Relaxed structures from a DFT study of these cases:
- bis(cyclopentadienyl)ruthenium adsorbed on bare W(110)
- the reaction RuCp2 → Ru(C5H5)* + C5H5* (RuCp2 = bis(cyclopentadienyl)ruthenium) on bare W(110)
- the reaction RuCp2 → C10H9Ru* + H* (by C-H scission; RuCp2 = bis(cyclopentadienyl)ruthenium) on bare W(110)

They can include metastable forms and reference structures, such as a clean host or a free molecule. Learned potentials proposed many of the starting structures, and made any amorphous part.

A slab (C10H10RuW64), relaxed in r2SCAN+rVV10 with the first 32 atoms held:
85
Lattice="10.9511 0 0 -3.6504 10.3248 0 0 0 27.5" pbc="T T F"
W 0.913 1.291 6
W 3.65 1.291 6
W 6.388 1.291 6
W 9.126 1.291 6
W 0 3.872 6
W 2.738 3.872 6
W 5.476 3.872 6
W 8.213 3.872 6
W -0.913 6.453 6
W 1.825 6.453 6
W 4.563 6.453 6
W 7.301 6.453 6
W -1.825 9.034 6
W 0.913 9.034 6
W 3.65 9.034 6
W 6.388 9.034 6
W 0 0 8.235
W 2.738 0 8.235
W 5.476 0 8.235
W 8.213 0 8.235
W -0.913 2.581 8.235
W 1.825 2.581 8.235
W 4.563 2.581 8.235
W 7.301 2.581 8.235
W -1.825 5.162 8.235
W 0.913 5.162 8.235
W 3.65 5.162 8.235
W 6.388 5.162 8.235
W -2.738 7.744 8.235
W 0 7.744 8.235
W 2.738 7.744 8.235
W 5.476 7.744 8.235
W 0.906 1.289 10.48
W 3.651 1.28 10.462
W 6.381 1.297 10.474
W 9.122 1.293 10.482
W -0.013 3.867 10.457
W 2.721 3.875 10.484
W 5.459 3.884 10.483
W 8.204 3.876 10.474
W -0.897 6.439 10.484
W 1.828 6.451 10.514
W 4.554 6.468 10.484
W 7.31 6.456 10.462
W -1.812 9.025 10.484
W 0.931 9.024 10.484
W 3.651 9.048 10.457
W 6.388 9.041 10.48
W 2.752 0.006 12.619
W 5.492 0.024 12.618
W 8.209 0.017 12.644
W 1.766 2.559 12.598
W 7.285 2.593 12.642
W 10.021 2.58 12.644
W 9.108 5.139 12.617
W 8.213 7.729 12.619
W 5.477 7.808 12.599
W 4.547 2.586 12.658
W 0.884 5.103 12.722
W 3.646 5.166 12.735
W 6.377 5.176 12.659
W 0.02 7.729 12.708
W 2.784 7.79 12.723
W -3.643 10.32 12.654
C 4.073 3.943 14.532
C 4.939 5.168 14.533
H -0.67 8.203 14.516
H 4.638 2.984 14.739
H 6.03 4.955 14.742
Ru 2.01 6.318 14.995
C 0.153 7.626 15.076
C 2.965 4.244 15.481
H -0.929 5.714 15.541
C 4.282 6.111 15.481
H 1.593 9.286 15.541
H 2.263 3.485 15.804
C -0.147 6.412 15.796
H 4.762 7.027 15.804
C 1.197 8.315 15.796
C 3.368 5.358 16.278
C 0.728 6.344 16.893
C 1.554 7.513 16.893
H 3.133 5.523 17.319
H 0.777 5.533 17.604
H 2.335 7.738 17.605

A slab (C10H10RuW64), relaxed in r2SCAN+rVV10 with the first 32 atoms held:
85
Lattice="10.9511 0 0 -3.6504 10.3248 0 0 0 27.5" pbc="T T F"
W 0.913 1.291 6
W 3.65 1.291 6
W 6.388 1.291 6
W 9.126 1.291 6
W 0 3.872 6
W 2.738 3.872 6
W 5.476 3.872 6
W 8.213 3.872 6
W -0.913 6.453 6
W 1.825 6.453 6
W 4.563 6.453 6
W 7.301 6.453 6
W -1.825 9.034 6
W 0.913 9.034 6
W 3.65 9.034 6
W 6.388 9.034 6
W 0 0 8.235
W 2.738 0 8.235
W 5.476 0 8.235
W 8.213 0 8.235
W -0.913 2.581 8.235
W 1.825 2.581 8.235
W 4.563 2.581 8.235
W 7.301 2.581 8.235
W -1.825 5.162 8.235
W 0.913 5.162 8.235
W 3.65 5.162 8.235
W 6.388 5.162 8.235
W -2.738 7.744 8.235
W 0 7.744 8.235
W 2.738 7.744 8.235
W 5.476 7.744 8.235
W 8.203 3.841 10.437
W 0.924 1.276 10.489
W 3.65 1.318 10.457
W 6.391 1.287 10.47
W 9.142 1.269 10.47
W 0.003 3.874 10.474
W 2.726 3.898 10.456
W 5.47 3.874 10.469
W 7.302 6.442 10.473
W -0.925 6.464 10.504
W 1.801 6.473 10.488
W 4.556 6.456 10.471
W -1.821 9.034 10.547
W 3.655 9.035 10.476
W 6.413 9.015 10.501
W 0.9 9.056 10.476
W 5.49 0.031 12.615
W 4.591 2.612 12.606
W 7.295 2.552 12.621
W 9.995 2.577 12.576
W 6.327 5.147 12.612
W 9.044 5.085 12.619
W 3.615 5.192 12.634
W 5.476 7.7 12.643
W 2.742 7.779 12.628
W 4.588 10.304 12.631
W 2.824 0.093 12.685
W 1.802 2.617 12.674
W 0.918 5.198 12.668
W 8.157 7.65 12.798
W 0.033 7.792 12.772
W -3.628 10.291 12.766
C -0.26 6.257 14.433
C 1.749 1.36 14.52
C -1.778 6.051 14.514
H 1.566 2.539 14.623
H 10.465 0.747 14.675
H 8.861 5 14.774
H 0.354 5.407 14.829
Ru -1.714 9.116 14.836
C 0.579 0.516 14.969
C -0.065 7.496 15.273
C 2.798 0.84 15.433
H 3.829 1.161 15.395
C -2.315 7.039 15.476
H 0.928 7.814 15.566
H 7.665 6.886 15.93
C -1.196 7.621 16.159
C -2.819 10.288 16.279
C 2.208 0.192 16.547
H 7.399 9.848 16.939
H -1.15 7.906 17.201
H -0.913 10.219 17.44

A slab (C10H10RuW64), relaxed in r2SCAN+rVV10 with the first 32 atoms held:
85
Lattice="10.9511 0 0 -3.6504 10.3248 0 0 0 27.5" pbc="T T F"
W 0.913 1.291 6
W 3.65 1.291 6
W 6.388 1.291 6
W 9.126 1.291 6
W 0 3.872 6
W 2.738 3.872 6
W 5.476 3.872 6
W 8.213 3.872 6
W -0.913 6.453 6
W 1.825 6.453 6
W 4.563 6.453 6
W 7.301 6.453 6
W -1.825 9.034 6
W 0.913 9.034 6
W 3.65 9.034 6
W 6.388 9.034 6
W 0 0 8.235
W 2.738 0 8.235
W 5.476 0 8.235
W 8.213 0 8.235
W -0.913 2.581 8.235
W 1.825 2.581 8.235
W 4.563 2.581 8.235
W 7.301 2.581 8.235
W -1.825 5.162 8.235
W 0.913 5.162 8.235
W 3.65 5.162 8.235
W 6.388 5.162 8.235
W -2.738 7.744 8.235
W 0 7.744 8.235
W 2.738 7.744 8.235
W 5.476 7.744 8.235
W -1.836 9.018 10.448
W 0.915 1.286 10.478
W 3.649 1.289 10.481
W 6.374 1.297 10.491
W 9.125 1.292 10.462
W 0.018 3.862 10.486
W 2.749 3.86 10.491
W 5.483 3.882 10.467
W 8.221 3.872 10.479
W -0.908 6.448 10.48
W 1.827 6.453 10.462
W 4.561 6.46 10.479
W 7.301 6.453 10.484
W 0.908 9.035 10.478
W 3.635 9.048 10.486
W 6.382 9.037 10.48
W 8.214 0.018 12.641
W -0.895 2.571 12.645
W 7.344 2.606 12.61
W 0.93 5.169 12.641
W 3.659 5.211 12.61
W 6.405 5.186 12.634
W -2.738 7.743 12.63
W 0.007 7.709 12.619
W 2.723 7.756 12.645
W -0.92 10.314 12.637
W 7.266 10.32 12.619
W 1.827 2.562 12.72
W 4.591 2.621 12.709
W -1.819 5.164 12.652
W 5.475 7.75 12.652
W 1.806 10.32 12.72
C 3.805 0.176 14.719
C 2.55 1.062 14.721
C 4.979 1.104 14.846
C 3.03 2.479 14.848
C 4.487 2.475 15.05
H 1.644 0.733 15.214
H 5.958 0.798 15.197
H 2.414 3.299 15.197
H 0.148 9.538 15.214
H 5.083 3.321 15.352
Ru 3.685 1.338 16.692
H -1.377 9.696 18.336
C 2.902 0.245 18.413
C 4.328 0.254 18.442
C 2.455 1.599 18.445
H 1.426 1.926 18.408
H 1.316 9.709 18.405
C 4.768 1.616 18.516
C 3.605 2.451 18.518
H 5.793 1.951 18.564
H 3.595 3.529 18.566

A slab (C10H10RuW64), relaxed in r2SCAN+rVV10 with the first 32 atoms held:
85
Lattice="10.9511 0 0 -3.6504 10.3248 0 0 0 27.5" pbc="T T F"
W 0.913 1.291 6
W 3.65 1.291 6
W 6.388 1.291 6
W 9.126 1.291 6
W 0 3.872 6
W 2.738 3.872 6
W 5.476 3.872 6
W 8.213 3.872 6
W -0.913 6.453 6
W 1.825 6.453 6
W 4.563 6.453 6
W 7.301 6.453 6
W -1.825 9.034 6
W 0.913 9.034 6
W 3.65 9.034 6
W 6.388 9.034 6
W 0 0 8.235
W 2.738 0 8.235
W 5.476 0 8.235
W 8.213 0 8.235
W -0.913 2.581 8.235
W 1.825 2.581 8.235
W 4.563 2.581 8.235
W 7.301 2.581 8.235
W -1.825 5.162 8.235
W 0.913 5.162 8.235
W 3.65 5.162 8.235
W 6.388 5.162 8.235
W -2.738 7.744 8.235
W 0 7.744 8.235
W 2.738 7.744 8.235
W 5.476 7.744 8.235
W 0.922 1.285 10.482
W 3.651 1.29 10.48
W 6.38 1.294 10.488
W 9.127 1.29 10.467
W 0.003 3.87 10.476
W 2.746 3.865 10.482
W 5.484 3.879 10.462
W 8.216 3.868 10.479
W -0.909 6.452 10.479
W 1.826 6.452 10.467
W 4.562 6.454 10.475
W 7.301 6.453 10.485
W -1.829 9.024 10.462
W 0.907 9.041 10.488
W 3.646 9.038 10.477
W 6.387 9.035 10.476
W 8.225 0.005 12.642
W -0.907 2.577 12.649
W 7.323 2.591 12.622
W -1.822 5.16 12.648
W 0.918 5.159 12.649
W 3.652 5.178 12.62
W 6.393 5.163 12.634
W -2.737 7.739 12.634
W -0.002 7.72 12.622
W 2.737 7.731 12.642
W 5.479 7.741 12.646
W 7.286 10.318 12.62
W 1.789 2.607 12.651
W 4.568 2.576 12.706
W -0.906 10.322 12.705
W 1.882 10.284 12.677
C 3.013 1.742 14.502
H 2.126 2.37 14.79
C 2.985 0.298 14.966
C 4.365 2.25 14.967
C 5.177 1.089 15.321
H 4.582 3.269 15.26
H -1.554 10.078 15.258
C 0.699 10.244 15.322
H 6.229 1.117 15.561
H 1.023 9.242 15.561
Ru 3.619 1.312 16.816
H 1.034 1.473 18.178
H 2.564 3.678 18.179
C 2.095 1.503 18.374
C 2.906 2.673 18.375
C 2.931 0.376 18.64
C 4.255 2.283 18.64
H 5.106 2.943 18.712
H -1.04 9.673 18.71
C 4.271 0.859 18.794
H 5.141 0.255 19.005

A slab (C10H10RuW64), relaxed in r2SCAN+rVV10 with the first 32 atoms held:
85
Lattice="10.9511 0 0 -3.6504 10.3248 0 0 0 27.5" pbc="T T F"
W 0.913 1.291 6
W 3.65 1.291 6
W 6.388 1.291 6
W 9.126 1.291 6
W 0 3.872 6
W 2.738 3.872 6
W 5.476 3.872 6
W 8.213 3.872 6
W -0.913 6.453 6
W 1.825 6.453 6
W 4.563 6.453 6
W 7.301 6.453 6
W -1.825 9.034 6
W 0.913 9.034 6
W 3.65 9.034 6
W 6.388 9.034 6
W 0 0 8.235
W 2.738 0 8.235
W 5.476 0 8.235
W 8.213 0 8.235
W -0.913 2.581 8.235
W 1.825 2.581 8.235
W 4.563 2.581 8.235
W 7.301 2.581 8.235
W -1.825 5.162 8.235
W 0.913 5.162 8.235
W 3.65 5.162 8.235
W 6.388 5.162 8.235
W -2.738 7.744 8.235
W 0 7.744 8.235
W 2.738 7.744 8.235
W 5.476 7.744 8.235
W 0.912 1.291 10.437
W 3.639 1.3 10.5
W 6.388 1.291 10.488
W 9.137 1.282 10.5
W 0.012 3.864 10.5
W 2.751 3.89 10.464
W 5.494 3.863 10.472
W 8.229 3.861 10.472
W 7.316 6.439 10.472
W -0.913 6.453 10.487
W 1.81 6.467 10.472
W 4.563 6.453 10.459
W -1.837 9.042 10.5
W 0.897 9.045 10.472
W 3.632 9.044 10.472
W 6.375 9.016 10.464
W 5.456 0.013 12.646
W 7.319 2.568 12.646
W -1.806 5.15 12.646
W 6.433 5.131 12.626
W 3.696 5.227 12.557
W 5.43 7.679 12.557
W -0.019 7.757 12.646
W 2.693 7.775 12.626
W 2.729 0.006 12.692
W -0.905 2.576 12.692
W 1.86 2.63 12.69
W 4.573 2.6 12.702
W 0.927 5.179 12.702
W 8.199 7.728 12.702
W 4.552 10.306 12.702
W 7.266 10.276 12.69
C 3.101 3.067 14.522
C 1.852 3.946 14.52
C 7.268 8.96 14.522
C 6.024 9.845 14.52
H 4.093 3.63 14.591
H 2.048 5.069 14.59
H 7.067 7.838 14.592
H 5.029 9.287 14.589
Ru 0.915 1.289 14.758
C 9.929 0.522 15.594
C 2.85 2.066 15.597
C 0.992 3.372 15.594
C -2.823 9.531 15.597
H 9.163 1.222 15.902
H 3.617 1.369 15.907
H 0.077 3.861 15.901
H -1.91 9.039 15.906
C 0.073 0.105 16.394
C 1.751 2.478 16.394
H 0.3 0.424 17.4
H 1.524 2.158 17.4

A slab (C10H10RuW64), relaxed in r2SCAN+rVV10 with the first 32 atoms held:
85
Lattice="10.9511 0 0 -3.6504 10.3248 0 0 0 27.5" pbc="T T F"
W 0.913 1.291 6
W 3.65 1.291 6
W 6.388 1.291 6
W 9.126 1.291 6
W 0 3.872 6
W 2.738 3.872 6
W 5.476 3.872 6
W 8.213 3.872 6
W -0.913 6.453 6
W 1.825 6.453 6
W 4.563 6.453 6
W 7.301 6.453 6
W -1.825 9.034 6
W 0.913 9.034 6
W 3.65 9.034 6
W 6.388 9.034 6
W 0 0 8.235
W 2.738 0 8.235
W 5.476 0 8.235
W 8.213 0 8.235
W -0.913 2.581 8.235
W 1.825 2.581 8.235
W 4.563 2.581 8.235
W 7.301 2.581 8.235
W -1.825 5.162 8.235
W 0.913 5.162 8.235
W 3.65 5.162 8.235
W 6.388 5.162 8.235
W -2.738 7.744 8.235
W 0 7.744 8.235
W 2.738 7.744 8.235
W 5.476 7.744 8.235
W 0.913 1.29 10.485
W 3.654 1.29 10.479
W 6.388 1.29 10.469
W 9.125 1.292 10.476
W -0.001 3.872 10.476
W 2.736 3.86 10.464
W 5.469 3.878 10.485
W 8.212 3.873 10.475
W 1.833 6.447 10.481
W -0.912 6.454 10.469
W 4.561 6.455 10.479
W 7.293 6.457 10.485
W -1.823 9.031 10.479
W 0.915 9.032 10.477
W 3.658 9.029 10.481
W 6.398 9.04 10.465
W 8.214 0.019 12.617
W -0.909 2.578 12.647
W 1.827 2.579 12.634
W 4.565 2.565 12.631
W 7.302 2.572 12.646
W 6.441 5.125 12.649
W -1.817 5.164 12.645
W 0.896 5.156 12.617
W -2.722 7.747 12.631
W -3.647 10.324 12.634
W -0.91 10.323 12.646
W 5.478 0.001 12.651
W 3.668 5.161 12.704
W 0 7.741 12.651
W 5.482 7.728 12.704
W 2.698 7.771 12.653
C 3.893 6.926 14.492
H 2.979 7.57 14.72
C 3.842 5.502 15.005
C 5.215 7.45 15.009
H 2.931 4.954 15.21
H 5.429 8.492 15.209
C 5.147 5.169 15.551
C 5.968 6.331 15.551
H 5.448 4.181 15.866
H 6.999 6.379 15.867
Ru 4.246 6.676 16.824
H 2.586 8.914 17.705
H 1.555 6.442 17.935
C 3.104 8.046 18.085
C 2.557 6.736 18.211
C 4.468 8 18.516
H 5.155 8.832 18.545
C 3.569 5.872 18.725
H 3.462 4.819 18.93
C 4.756 6.653 18.907
H 5.701 6.291 19.281

A slab (C10H10RuW64), relaxed in r2SCAN+rVV10 with the first 32 atoms held:
85
Lattice="10.9511 0 0 -3.6504 10.3248 0 0 0 27.5" pbc="T T F"
W 0.913 1.291 6
W 3.65 1.291 6
W 6.388 1.291 6
W 9.126 1.291 6
W 0 3.872 6
W 2.738 3.872 6
W 5.476 3.872 6
W 8.213 3.872 6
W -0.913 6.453 6
W 1.825 6.453 6
W 4.563 6.453 6
W 7.301 6.453 6
W -1.825 9.034 6
W 0.913 9.034 6
W 3.65 9.034 6
W 6.388 9.034 6
W 0 0 8.235
W 2.738 0 8.235
W 5.476 0 8.235
W 8.213 0 8.235
W -0.913 2.581 8.235
W 1.825 2.581 8.235
W 4.563 2.581 8.235
W 7.301 2.581 8.235
W -1.825 5.162 8.235
W 0.913 5.162 8.235
W 3.65 5.162 8.235
W 6.388 5.162 8.235
W -2.738 7.744 8.235
W 0 7.744 8.235
W 2.738 7.744 8.235
W 5.476 7.744 8.235
W 8.206 3.849 10.442
W 0.923 1.279 10.482
W 3.65 1.322 10.454
W 6.389 1.289 10.468
W 9.134 1.277 10.461
W 0.009 3.871 10.478
W 2.737 3.904 10.45
W 5.477 3.876 10.471
W 7.306 6.443 10.479
W -0.931 6.46 10.5
W 1.799 6.472 10.491
W 4.568 6.456 10.469
W -1.816 9.025 10.539
W 3.653 9.031 10.475
W 6.409 9.01 10.501
W 0.903 9.057 10.466
W 5.49 0.019 12.609
W 4.596 2.585 12.607
W 7.307 2.562 12.623
W 9.992 2.585 12.575
W 6.344 5.143 12.622
W 9.076 5.138 12.634
W 3.632 5.165 12.645
W 5.467 7.69 12.638
W 2.728 7.77 12.632
W 4.574 10.306 12.62
W 2.811 0.071 12.663
W 1.822 2.565 12.723
W 0.917 5.146 12.662
W 7.277 10.277 12.702
W 8.162 7.672 12.848
W 0.05 7.79 12.827
H 2.204 4.282 13.773
C -0.289 6.126 14.421
H 10.377 0.938 14.631
C 1.698 1.381 14.564
C -1.809 6.128 14.586
H 0.255 5.186 14.7
Ru -1.851 9.449 14.752
H 8.689 5.228 15.031
C 0.445 0.775 15.054
C 0.219 7.327 15.093
C -2.134 7.344 15.398
H 1.231 7.344 15.475
C 2.654 1.073 15.612
H 3.698 1.35 15.586
C -0.878 7.92 15.839
H 7.956 7.284 16.052
C 0.638 0.228 16.362
C 2.003 0.409 16.683
H -0.724 8.271 16.851
H 7.182 10.084 16.973
H 2.48 0.074 17.593

A slab (C10H10RuW64), relaxed in r2SCAN+rVV10 with the first 32 atoms held:
85
Lattice="10.9511 0 0 -3.6504 10.3248 0 0 0 27.5" pbc="T T F"
W 0.913 1.291 6
W 3.65 1.291 6
W 6.388 1.291 6
W 9.126 1.291 6
W 0 3.872 6
W 2.738 3.872 6
W 5.476 3.872 6
W 8.213 3.872 6
W -0.913 6.453 6
W 1.825 6.453 6
W 4.563 6.453 6
W 7.301 6.453 6
W -1.825 9.034 6
W 0.913 9.034 6
W 3.65 9.034 6
W 6.388 9.034 6
W 0 0 8.235
W 2.738 0 8.235
W 5.476 0 8.235
W 8.213 0 8.235
W -0.913 2.581 8.235
W 1.825 2.581 8.235
W 4.563 2.581 8.235
W 7.301 2.581 8.235
W -1.825 5.162 8.235
W 0.913 5.162 8.235
W 3.65 5.162 8.235
W 6.388 5.162 8.235
W -2.738 7.744 8.235
W 0 7.744 8.235
W 2.738 7.744 8.235
W 5.476 7.744 8.235
W 6.41 9.046 10.44
W 0.914 1.292 10.476
W 3.652 1.285 10.48
W 6.387 1.291 10.466
W 9.124 1.291 10.481
W -0.022 3.871 10.479
W 2.722 3.869 10.46
W 5.451 3.881 10.488
W 8.184 3.866 10.461
W -0.911 6.45 10.48
W 1.835 6.451 10.507
W 4.572 6.466 10.475
W 7.31 6.45 10.485
W -1.806 9.031 10.484
W 0.94 9.035 10.467
W 3.665 9.038 10.473
W 2.736 0.017 12.642
W 8.209 0.019 12.618
W 4.551 2.535 12.61
W 1.801 2.581 12.614
W 7.281 2.565 12.622
W 10.03 2.551 12.636
W 5.516 7.751 12.641
W -3.641 10.299 12.617
W 1.842 10.324 12.629
W 0.844 5.128 12.672
W 9.078 5.124 12.687
W 6.344 5.167 12.72
W -2.689 7.759 12.672
W 0.032 7.768 12.695
W 2.791 7.769 12.719
W 3.585 5.126 12.752
Ru -0.916 6.427 14.504
C 5.634 6.574 14.649
C 4.443 7.5 14.647
C 3.245 6.623 14.715
C 5.091 5.194 14.753
C 3.653 5.249 14.947
H 2.294 6.974 15.112
H 5.657 4.382 15.199
H 6.485 6.857 15.26
H 4.487 8.375 15.288
H 3.089 4.523 15.514
H -0.853 4.055 16.418
H 7.83 5.48 16.398
C 8.829 5.886 16.435
C -0.927 5.13 16.456
C 0.166 6.042 16.515
C -1.773 7.27 16.476
H -2.46 8.103 16.48
H 1.207 5.766 16.585
C -0.357 7.365 16.557
H 0.214 8.278 16.615

A slab (C10H10RuW64), relaxed in r2SCAN+rVV10 with the first 32 atoms held:
85
Lattice="10.9511 0 0 -3.6504 10.3248 0 0 0 27.5" pbc="T T F"
W 0.913 1.291 6
W 3.65 1.291 6
W 6.388 1.291 6
W 9.126 1.291 6
W 0 3.872 6
W 2.738 3.872 6
W 5.476 3.872 6
W 8.213 3.872 6
W -0.913 6.453 6
W 1.825 6.453 6
W 4.563 6.453 6
W 7.301 6.453 6
W -1.825 9.034 6
W 0.913 9.034 6
W 3.65 9.034 6
W 6.388 9.034 6
W 0 0 8.235
W 2.738 0 8.235
W 5.476 0 8.235
W 8.213 0 8.235
W -0.913 2.581 8.235
W 1.825 2.581 8.235
W 4.563 2.581 8.235
W 7.301 2.581 8.235
W -1.825 5.162 8.235
W 0.913 5.162 8.235
W 3.65 5.162 8.235
W 6.388 5.162 8.235
W -2.738 7.744 8.235
W 0 7.744 8.235
W 2.738 7.744 8.235
W 5.476 7.744 8.235
W 4.552 6.461 10.421
W 0.929 1.28 10.46
W 3.653 1.311 10.492
W 6.38 1.293 10.492
W 9.134 1.275 10.479
W 0.017 3.869 10.479
W 2.75 3.873 10.491
W 5.479 3.874 10.467
W 8.222 3.866 10.455
W 7.3 6.448 10.468
W -0.917 6.46 10.492
W 1.818 6.452 10.473
W -1.843 9.025 10.491
W 0.912 9.035 10.471
W 3.649 9.041 10.474
W 6.391 9.022 10.491
W 7.31 2.568 12.644
W 10.001 2.609 12.624
W 6.444 5.123 12.571
W -1.81 5.16 12.644
W 3.698 5.199 12.606
W 5.455 7.682 12.604
W 2.725 7.752 12.616
W 8.229 0 12.69
W -0.013 0.1 12.732
W 1.728 2.561 12.733
W 0.919 5.148 12.689
W 0.026 7.714 12.662
W -0.84 10.273 12.668
W 1.862 10.31 12.662
W 4.621 2.615 12.82
W 8.201 7.679 12.819
C 2.23 4.065 14.448
C 6.039 9.46 14.448
C 3.755 4.118 14.514
C 6.495 8.004 14.508
Ru 1.935 0.567 14.724
H 1.671 4.939 14.853
H 5.027 9.692 14.851
C 4.239 2.802 15.015
H 4.228 5.002 14.975
H 5.811 7.261 14.953
C 7.892 7.978 15.016
C 1.859 2.794 15.166
C 7.113 10.225 15.172
C 3.066 2.108 15.573
H 5.156 2.788 15.593
H 8.207 7.114 15.592
C -2.791 9.313 15.577
H 10.445 0.765 15.744
H 0.939 2.811 15.738
H 3.152 1.604 16.544
H -2.286 9.396 16.547
